Relaxed surfaces of LiCsBa2La4NF15 (Cmmm)

Miller indices refer to the conventional cell with roughly a = 8.2 Å, b = 8.2 Å, c = 23.1 Å. A slab's termination, or an adsorbate's site, needn't be the most stable one. Unless it was free, the lattice is the bulk crystal's, which may come from another functional.

A (001) slab (4 Ba, 2 Cs, 30 F, 8 La, 2 Li and 2 N atoms), relaxed in r2SCAN+rVV10:
48
Lattice="5.776 0 0 0.0182 5.7759 0 0 0 39.4215" pbc="T T F"
Cs 1.589 1.584 8.49
F 0.007 0.007 10.126
F 2.854 0.036 10.388
F 0.045 2.854 10.388
F 2.907 2.898 10.449
La 4.444 1.333 11.639
La 1.347 4.44 11.639
N 0.001 0.001 13.102
F 2.893 2.884 13.12
F 5.781 2.888 13.112
F 2.906 5.772 13.112
La 1.356 1.352 14.576
La 4.438 4.424 14.576
F 2.888 0 15.816
F 0.009 2.888 15.816
F 2.898 2.888 15.772
F -0.001 -0.001 15.996
F 1.481 1.476 17.758
Ba 4.303 1.477 17.784
Ba 1.491 4.299 17.784
F 4.314 4.3 17.759
F 0 0 19.711
F 2.888 0 19.711
Li 1.432 1.427 19.711
F 0.009 2.888 19.711
F 2.897 2.888 19.711
Li 4.362 4.349 19.71
Ba 4.304 1.477 21.638
Ba 1.491 4.299 21.638
F 1.48 1.476 21.662
F 4.314 4.3 21.664
F 0.001 0.001 23.425
F 2.888 0 23.606
F 0.009 2.888 23.606
F 2.897 2.887 23.65
La 1.357 1.352 24.845
La 4.438 4.424 24.845
F 2.888 0.004 26.309
F 0.013 2.888 26.309
F 2.901 2.892 26.301
N 5.793 5.775 26.32
La 4.447 1.336 27.782
La 1.35 4.443 27.782
F 2.887 2.878 28.973
F 5.749 2.922 29.033
F 2.94 5.74 29.033
F 5.787 5.769 29.295
Cs 4.205 4.191 30.932

A (001) slab (4 Ba, 2 Cs, 30 F, 8 La, 2 Li and 2 N atoms), relaxed in r2SCAN+rVV10 with the first 30 atoms held:
48
Lattice="5.776 0 0 0.0182 5.7759 0 0 0 39.1919" pbc="T T F"
F 2.888 0 13.626
F 0.009 2.888 13.626
F 2.897 2.888 13.578
F 0 0 13.81
F 1.482 1.477 15.57
Ba 4.303 1.477 15.595
Ba 1.491 4.299 15.595
F 4.312 4.299 15.57
F 0 0 17.523
F 2.888 0 17.523
Li 1.432 1.428 17.523
F 0.009 2.888 17.523
F 2.897 2.888 17.523
Li 4.362 4.348 17.523
F 1.482 1.477 19.476
Ba 4.303 1.477 19.451
Ba 1.491 4.299 19.451
F 4.312 4.299 19.476
F 0 0 21.236
F 2.888 0 21.42
F 0.009 2.888 21.42
F 2.897 2.888 21.468
La 1.355 1.35 22.659
La 4.439 4.426 22.659
N 0 0 24.13
F 2.888 0 24.127
F 0.009 2.888 24.127
F 2.897 2.888 24.122
La 4.44 1.34 25.595
La 1.354 4.436 25.595
F 5.339 3.214 8.392
F 3.228 5.332 8.392
F 2.067 2.063 8.845
La 4.314 1.359 9.476
La 1.371 4.311 9.476
N 5.766 5.749 10.806
F 2.855 0.012 10.989
F 0.021 2.855 10.989
F 2.981 2.972 10.983
La 1.344 1.34 12.371
La 4.443 4.429 12.389
F 2.915 2.87 26.813
F 2.899 0.001 26.851
F 5.784 2.877 26.851
F 5.757 0.019 27.07
Cs 1.513 1.485 28.997
Cs 4.304 4.268 28.997
F 1.434 4.355 29.669

A (001) slab (8 Ba, 4 Cs, 60 F, 16 La, 4 Li and 4 N atoms), relaxed in r2SCAN+rVV10 with the first 54 atoms held:
96
Lattice="5.776 0 0 0.0182 5.7759 0 0 0 62.4631" pbc="T T F"
F 0 0 19.711
F 2.888 0 19.711
Li 1.432 1.428 19.711
F 0.009 2.888 19.711
F 2.897 2.888 19.711
Li 4.362 4.348 19.711
Ba 4.303 1.477 21.638
Ba 1.491 4.299 21.638
F 1.482 1.477 21.664
F 4.312 4.299 21.664
F 0 0 23.424
F 2.888 0 23.608
F 0.009 2.888 23.608
F 2.897 2.888 23.655
La 1.355 1.35 24.847
La 4.439 4.426 24.847
N 0 0 26.318
F 2.888 0 26.315
F 0.009 2.888 26.315
F 2.897 2.888 26.31
La 4.44 1.34 27.783
La 1.354 4.436 27.783
F 2.888 0 29.044
F 0.009 2.888 29.044
F 2.897 2.888 28.989
F 0 0 29.273
Cs 1.531 1.527 31.232
Cs 4.263 4.249 31.232
F 0 0 33.19
F 2.888 0 33.419
F 0.009 2.888 33.419
F 2.897 2.888 33.474
La 4.44 1.34 34.68
La 1.354 4.436 34.68
N 0 0 36.145
F 2.888 0 36.148
F 0.009 2.888 36.148
F 2.897 2.888 36.153
La 1.355 1.35 37.616
La 4.439 4.426 37.616
F 2.897 2.888 38.808
F 2.888 0 38.855
F 0.009 2.888 38.855
F 0 0 39.039
F 1.482 1.477 40.799
Ba 4.303 1.477 40.825
Ba 1.491 4.299 40.825
F 4.312 4.299 40.799
F 0 0 42.752
F 2.888 0 42.752
Li 1.432 1.428 42.752
F 0.009 2.888 42.752
F 2.897 2.888 42.752
Li 4.362 4.348 42.752
Cs 1.589 1.584 8.49
F 0.007 0.007 10.126
F 2.854 0.036 10.388
F 0.045 2.854 10.388
F 2.907 2.898 10.449
La 4.444 1.333 11.639
La 1.347 4.44 11.639
N 0.001 0.001 13.102
F 2.893 2.884 13.12
F 5.781 2.888 13.112
F 2.906 5.772 13.112
La 1.356 1.352 14.576
La 4.438 4.424 14.576
F 2.888 0 15.816
F 0.009 2.888 15.816
F 2.898 2.888 15.772
F -0.001 -0.001 15.996
F 1.481 1.476 17.758
Ba 4.303 1.477 17.784
Ba 1.491 4.299 17.784
F 4.314 4.3 17.759
F 1.48 1.476 44.704
Ba 4.304 1.477 44.679
Ba 1.491 4.299 44.679
F 4.314 4.3 44.706
F 0.001 0.001 46.467
F 2.888 0 46.647
F 0.009 2.888 46.647
F 2.897 2.887 46.691
La 1.357 1.352 47.887
La 4.438 4.424 47.887
F 2.901 2.892 49.343
F 2.888 0.004 49.351
F 0.013 2.888 49.351
N 5.793 5.775 49.361
La 4.447 1.336 50.824
La 1.35 4.443 50.824
F 2.887 2.878 52.014
F 5.749 2.922 52.075
F 2.94 5.74 52.075
F 5.787 5.769 52.337
Cs 4.205 4.191 53.973
